Relaxed structures: P-62m Pd2Si(10-10) on Pnma HfSi(001)

6 cells of Pd2Si(10-10) on 5 of HfSi(001), with [0001] along [120]; the film is strained by −1.1% and −3.8% in the plane and +3.5% along its normal. The learned potential PET-MAD placed the film on the substrate, for up to three pairs of terminations. DFT then relaxed up to 6 Å on each side of the interface, with the rest of the substrate held and the rest of the film rigid, and the same atoms of each slab alone.

The interface (50 Hf, 108 Pd and 104 Si atoms), relaxed in r2SCAN+rVV10:
262
Lattice="-7.5217 6.8534 0 -11.2826 -6.8534 0 0 0 43.2" pbc="T T F"
Si -15.984 0.242 6.949
Si -12.223 0.242 6.949
Si -8.462 0.242 6.949
Si -4.702 0.242 6.949
Si -0.941 0.242 6.949
Hf -10.345 -4.811 7.056
Hf -14.106 2.042 7.056
Hf -10.345 2.042 7.056
Hf -6.584 2.042 7.056
Hf -2.823 2.042 7.056
Si -12.223 -3.104 7.978
Si -8.462 -3.104 7.978
Si -12.223 3.749 7.978
Si -8.462 3.749 7.978
Si -4.701 3.749 7.978
Hf -14.105 -1.168 8.194
Hf -10.344 -1.168 8.194
Hf -6.583 -1.168 8.194
Hf -2.822 -1.168 8.194
Hf -6.583 5.685 8.194
Hf -12.224 -5.623 9.535
Hf -15.985 1.23 9.535
Hf -12.224 1.23 9.535
Hf -8.463 1.23 9.535
Hf -4.702 1.23 9.535
Si -14.104 -3.691 9.555
Si -10.343 -3.691 9.555
Si -6.582 -3.691 9.555
Si -10.343 3.162 9.555
Si -6.582 3.162 9.555
Si -17.864 -0.283 10.747
Si -14.104 -0.283 10.747
Si -10.343 -0.283 10.747
Si -6.582 -0.283 10.747
Si -2.821 -0.283 10.747
Hf -15.984 -2.209 10.785
Hf -12.223 -2.209 10.785
Hf -8.462 -2.209 10.785
Hf -4.701 -2.209 10.785
Hf -8.462 4.644 10.785
Hf -10.342 -4.629 12.107
Hf -14.103 2.225 12.107
Hf -10.342 2.225 12.107
Hf -6.582 2.225 12.107
Hf -2.821 2.225 12.107
Si -15.984 0.294 12.179
Si -12.223 0.294 12.179
Si -8.462 0.294 12.179
Si -4.701 0.294 12.179
Si -0.94 0.294 12.179
Si -12.223 -3.133 13.335
Si -8.462 -3.133 13.335
Si -12.223 3.721 13.335
Si -8.462 3.721 13.335
Si -4.701 3.721 13.335
Hf -14.103 -1.202 13.407
Hf -10.342 -1.202 13.407
Hf -6.582 -1.202 13.407
Hf -2.821 -1.202 13.407
Hf -6.582 5.651 13.407
Hf -12.225 -5.637 14.71
Hf -15.989 1.223 14.74
Hf -12.232 1.201 14.717
Hf -8.467 1.203 14.712
Hf -4.678 1.2 14.7
Si -14.11 -3.709 14.784
Si -10.349 -3.712 14.832
Si -6.581 -3.718 14.83
Si -10.34 3.122 14.821
Si -6.572 3.137 14.777
Si -10.383 -0.281 15.948
Si -6.552 -0.28 15.918
Si -2.787 -0.294 15.935
Hf -15.987 -2.206 16.043
Hf -12.266 -2.21 16.031
Hf -8.456 -2.194 16.011
Hf -4.675 -2.211 16.021
Si -14.116 -0.252 15.971
Si -17.865 -0.249 15.954
Hf -8.453 4.621 16.029
Si -8.483 0.28 17.341
Hf -6.5 2.188 17.256
Hf -2.807 2.224 17.282
Hf -10.379 -4.59 17.406
Si -4.611 0.312 17.403
Hf -10.391 2.21 17.395
Hf -14.067 2.292 17.436
Si -12.281 0.317 17.46
Si -0.939 0.337 17.462
Si -15.989 0.357 17.502
Hf -10.457 -1.27 18.545
Hf -6.481 -1.126 18.511
Hf -6.613 5.595 18.497
Si -12.336 -3.21 18.616
Si -8.431 -3.018 18.572
Hf -14.167 -1.272 18.598
Hf -2.704 -1.302 18.574
Si -8.393 3.554 18.562
Si -4.708 3.602 18.625
Si -12.158 3.79 18.619
Pd -8.07 1.212 19.499
Pd -0.801 0.422 20.146
Si -6.013 2.253 20.11
Pd -14.302 -4.04 20.253
Si -7.485 -4.209 20.42
Si -12.634 0.123 20.391
Pd -16.726 0.724 20.407
Si -3.29 0.444 20.513
Pd -12.655 2.471 20.471
Pd -9.933 3.144 20.492
Si -8.133 4.864 20.629
Pd -7.753 -1.696 20.713
Pd -4.898 -1.486 20.737
Pd -5.631 4.704 20.734
Pd -11.538 -3.776 20.784
Pd -10.287 0.361 20.756
Si -10.009 -2.024 21.059
Pd -14.384 -1.461 21.268
Pd -5.087 1.03 21.912
Pd -2.432 -1.37 22.023
Pd -7.412 2.966 21.998
Pd -14.442 1.048 22.126
Pd -9.147 -3.885 22.203
Pd -11.894 -1.376 22.235
Si -10.898 -5.568 22.322
Si -11.471 3.686 22.445
Si -13.357 -3.216 22.53
Si -16.193 -0.573 22.541
Si -9.207 1.567 22.517
Si -6.596 -0.694 22.56
Pd -6.405 -3.133 22.733
Pd -2.281 1.273 22.717
Pd -11.746 1.286 22.936
Pd -4.579 3.48 22.935
Pd -7.3 5.719 22.852
Pd -9.146 -1.062 23.062
Pd -4.355 -0.85 24.009
Pd -11.14 -3.216 24.13
Pd -6.872 1.262 24.111
Pd -9.244 3.68 24.096
Pd -13.781 -0.871 24.159
Pd -16.261 1.251 24.221
Si -1.881 -0.717 24.396
Si -13.767 1.615 24.429
Si -4.352 1.554 24.426
Si -6.767 3.697 24.387
Si -8.623 -3.109 24.471
Si -11.26 -0.719 24.497
Pd -11.501 -5.923 24.711
Pd -13.901 -3.66 24.83
Pd -16.499 -1.412 24.798
Pd -9.607 0.977 24.822
Pd -12.044 3.271 24.802
Pd -7.035 -1.386 24.85
Si -12.142 -4.207 26.366
Pd -9.725 -4.121 26.367
Pd -6.961 -3.682 26.367
Si -14.649 -1.922 26.366
Si -5.247 -1.922 26.366
Pd -12.232 -1.836 26.367
Pd -9.468 -1.397 26.367
Si -17.156 0.362 26.366
Pd -14.739 0.448 26.367
Si -7.754 0.362 26.366
Pd -5.337 0.448 26.367
Pd -11.975 0.887 26.367
Pd -2.573 0.887 26.367
Si -10.261 2.647 26.366
Pd -7.844 2.733 26.367
Pd -5.08 3.172 26.367
Pd -10.352 5.017 26.367
Pd -7.588 5.456 26.367
Pd -11.454 -5.937 27.924
Pd -13.961 -3.653 27.924
Pd -16.468 -1.368 27.924
Pd -7.066 -1.368 27.924
Pd -9.574 0.916 27.924
Pd -12.081 3.201 27.924
Si -8.709 -3.046 28.3
Si -11.216 -0.762 28.3
Si -1.814 -0.761 28.3
Si -13.723 1.523 28.3
Si -4.321 1.523 28.3
Si -6.828 3.807 28.3
Pd -11.239 -3.26 28.627
Pd -13.747 -0.976 28.627
Pd -4.344 -0.976 28.627
Pd -16.254 1.308 28.627
Pd -6.852 1.308 28.627
Pd -9.359 3.593 28.627
Pd -6.538 -3.261 29.901
Pd -9.046 -0.977 29.901
Pd -11.553 1.308 29.901
Pd -2.151 1.308 29.901
Pd -4.658 3.592 29.901
Pd -7.165 5.877 29.901
Si -10.903 -5.331 30.229
Si -13.41 -3.047 30.229
Si -15.917 -0.763 30.229
Si -6.515 -0.763 30.229
Si -9.022 1.522 30.229
Si -11.53 3.806 30.229
Pd -9.261 -3.654 30.604
Pd -11.769 -1.369 30.604
Pd -2.366 -1.369 30.604
Pd -14.276 0.915 30.604
Pd -4.874 0.915 30.604
Pd -7.381 3.2 30.604
Si -7.441 -4.206 32.123
Pd -11.677 -3.707 32.111
Si -9.948 -1.921 32.123
Pd -14.185 -1.423 32.111
Pd -4.782 -1.423 32.111
Si -12.456 0.363 32.123
Si -3.053 0.363 32.123
Pd -16.692 0.862 32.111
Pd -7.29 0.862 32.111
Si -5.561 2.647 32.123
Pd -9.797 3.146 32.111
Si -8.068 4.932 32.123
Pd -7.533 -1.839 32.171
Pd -10.04 0.445 32.171
Pd -0.638 0.445 32.171
Pd -12.547 2.73 32.171
Pd -3.145 2.73 32.171
Pd -5.652 5.014 32.171
Pd -9.287 -3.679 33.635
Pd -11.795 -1.395 33.635
Pd -2.393 -1.395 33.635
Pd -14.302 0.89 33.635
Pd -4.9 0.89 33.635
Pd -7.407 3.174 33.635
Si -10.938 -5.316 34.122
Si -13.446 -3.032 34.122
Si -15.953 -0.747 34.122
Si -6.551 -0.747 34.122
Si -9.058 1.537 34.122
Si -11.565 3.822 34.122
Pd -6.582 -3.286 34.398
Pd -9.089 -1.002 34.398
Pd -11.597 1.283 34.398
Pd -2.194 1.283 34.398
Pd -4.702 3.567 34.398
Pd -7.209 5.852 34.398
Pd -11.102 -3.128 35.695
Pd -13.609 -0.844 35.695
Pd -4.207 -0.844 35.695
Pd -16.116 1.441 35.695
Pd -6.714 1.441 35.695
Pd -9.222 3.725 35.695
Si -8.661 -2.987 35.902
Si -11.168 -0.702 35.902
Si -1.766 -0.702 35.902
Si -13.675 1.582 35.902
Si -4.273 1.582 35.902
Si -6.78 3.866 35.902
Pd -11.416 -5.88 36.324
Pd -13.923 -3.595 36.324
Pd -16.431 -1.311 36.324
Pd -7.029 -1.311 36.324
Pd -9.536 0.974 36.324
Pd -12.043 3.258 36.324

The strained slab of P-62m Pd2Si(10-10) alone (108 Pd and 54 Si atoms), relaxed in r2SCAN+rVV10:
162
Lattice="-7.5217 6.8534 0 -11.2826 -6.8534 0 0 0 28.8" pbc="T T F"
Pd -7.674 -1.968 6.492
Pd -10.181 0.316 6.491
Pd -0.777 0.314 6.491
Pd -12.69 2.602 6.492
Pd -3.287 2.602 6.491
Pd -5.796 4.886 6.492
Si -7.551 -4.314 6.571
Si -10.059 -2.03 6.572
Si -12.566 0.256 6.571
Si -3.161 0.257 6.57
Si -5.671 2.54 6.573
Si -8.181 4.822 6.572
Pd -11.748 -3.775 6.872
Pd -14.256 -1.489 6.868
Pd -4.852 -1.488 6.864
Pd -16.761 0.794 6.866
Pd -7.358 0.793 6.869
Pd -9.87 3.079 6.871
Pd -9.286 -3.664 8.133
Pd -11.795 -1.377 8.132
Pd -2.394 -1.377 8.133
Pd -14.301 0.906 8.133
Pd -4.896 0.906 8.133
Pd -7.407 3.189 8.132
Si -10.962 -5.4 8.449
Si -13.473 -3.111 8.449
Si -15.981 -0.828 8.449
Si -6.575 -0.83 8.449
Si -9.084 1.455 8.448
Si -11.594 3.743 8.449
Pd -6.576 -3.284 8.8
Pd -9.083 -1 8.799
Pd -11.588 1.287 8.798
Pd -2.184 1.288 8.796
Pd -4.696 3.57 8.799
Pd -7.206 5.851 8.802
Pd -11.235 -3.247 10.101
Pd -13.742 -0.965 10.101
Pd -4.343 -0.966 10.101
Pd -16.249 1.32 10.101
Pd -6.846 1.32 10.101
Pd -9.354 3.606 10.101
Si -8.72 -3.041 10.422
Si -11.227 -0.755 10.421
Si -1.826 -0.755 10.422
Si -13.733 1.527 10.422
Si -4.331 1.527 10.421
Si -6.839 3.812 10.422
Pd -11.463 -5.937 10.773
Pd -13.97 -3.653 10.773
Pd -16.478 -1.369 10.773
Pd -7.076 -1.368 10.773
Pd -9.582 0.916 10.773
Pd -12.09 3.2 10.774
Si -12.151 -4.212 12.331
Pd -9.734 -4.126 12.332
Pd -6.97 -3.687 12.332
Si -14.658 -1.928 12.331
Si -5.256 -1.928 12.331
Pd -12.241 -1.842 12.332
Pd -9.477 -1.403 12.332
Si -17.165 0.357 12.331
Pd -14.748 0.443 12.332
Si -7.763 0.357 12.331
Pd -5.346 0.443 12.332
Pd -11.984 0.882 12.332
Pd -2.582 0.882 12.332
Si -10.27 2.641 12.331
Pd -7.853 2.727 12.332
Pd -5.089 3.166 12.332
Pd -10.361 5.012 12.332
Pd -7.597 5.451 12.332
Pd -11.463 -5.943 13.889
Pd -13.97 -3.658 13.889
Pd -16.477 -1.374 13.889
Pd -7.075 -1.374 13.889
Pd -9.583 0.911 13.889
Pd -12.09 3.195 13.889
Si -8.718 -3.051 14.265
Si -11.225 -0.767 14.265
Si -1.823 -0.767 14.265
Si -13.732 1.518 14.265
Si -4.33 1.517 14.265
Si -6.837 3.802 14.265
Pd -11.248 -3.266 14.592
Pd -13.756 -0.981 14.592
Pd -4.353 -0.981 14.592
Pd -16.263 1.303 14.592
Pd -6.861 1.303 14.592
Pd -9.368 3.587 14.592
Pd -6.547 -3.267 15.866
Pd -9.055 -0.982 15.866
Pd -11.562 1.302 15.866
Pd -2.16 1.302 15.866
Pd -4.667 3.587 15.866
Pd -7.174 5.871 15.866
Si -10.912 -5.337 16.194
Si -13.419 -3.053 16.194
Si -15.926 -0.768 16.194
Si -6.524 -0.768 16.194
Si -9.031 1.516 16.194
Si -11.539 3.801 16.194
Pd -9.27 -3.659 16.569
Pd -11.778 -1.375 16.569
Pd -2.375 -1.375 16.569
Pd -14.285 0.91 16.569
Pd -4.883 0.91 16.569
Pd -7.39 3.194 16.569
Si -7.45 -4.211 18.088
Pd -11.686 -3.713 18.076
Si -9.957 -1.927 18.088
Pd -7.542 -1.845 18.136
Pd -14.194 -1.428 18.076
Pd -4.792 -1.428 18.076
Si -12.465 0.357 18.088
Pd -10.049 0.44 18.136
Si -3.062 0.357 18.088
Pd -0.647 0.44 18.136
Pd -16.701 0.856 18.076
Pd -7.299 0.856 18.076
Si -5.57 2.642 18.088
Pd -12.556 2.724 18.136
Pd -3.154 2.724 18.136
Pd -9.806 3.141 18.076
Si -8.077 4.926 18.088
Pd -5.661 5.008 18.136
Pd -9.296 -3.684 19.6
Pd -11.804 -1.4 19.6
Pd -2.401 -1.4 19.6
Pd -14.311 0.884 19.6
Pd -4.909 0.884 19.6
Pd -7.416 3.169 19.6
Si -10.947 -5.322 20.087
Si -13.455 -3.037 20.087
Si -15.962 -0.753 20.087
Si -6.56 -0.753 20.087
Si -9.067 1.532 20.087
Si -11.574 3.816 20.087
Pd -6.591 -3.292 20.363
Pd -9.098 -1.007 20.363
Pd -11.605 1.277 20.363
Pd -2.203 1.277 20.363
Pd -4.711 3.562 20.363
Pd -7.218 5.846 20.363
Pd -11.111 -3.134 21.66
Pd -13.618 -0.849 21.66
Pd -4.216 -0.849 21.66
Pd -16.126 1.435 21.66
Pd -6.723 1.435 21.66
Pd -9.231 3.72 21.66
Si -8.67 -2.992 21.867
Si -11.177 -0.708 21.867
Si -1.775 -0.708 21.867
Si -13.684 1.576 21.867
Si -4.282 1.576 21.867
Si -6.789 3.861 21.867
Pd -11.425 -5.885 22.288
Pd -13.932 -3.601 22.288
Pd -16.44 -1.316 22.288
Pd -7.038 -1.316 22.288
Pd -9.545 0.968 22.288
Pd -12.052 3.253 22.288
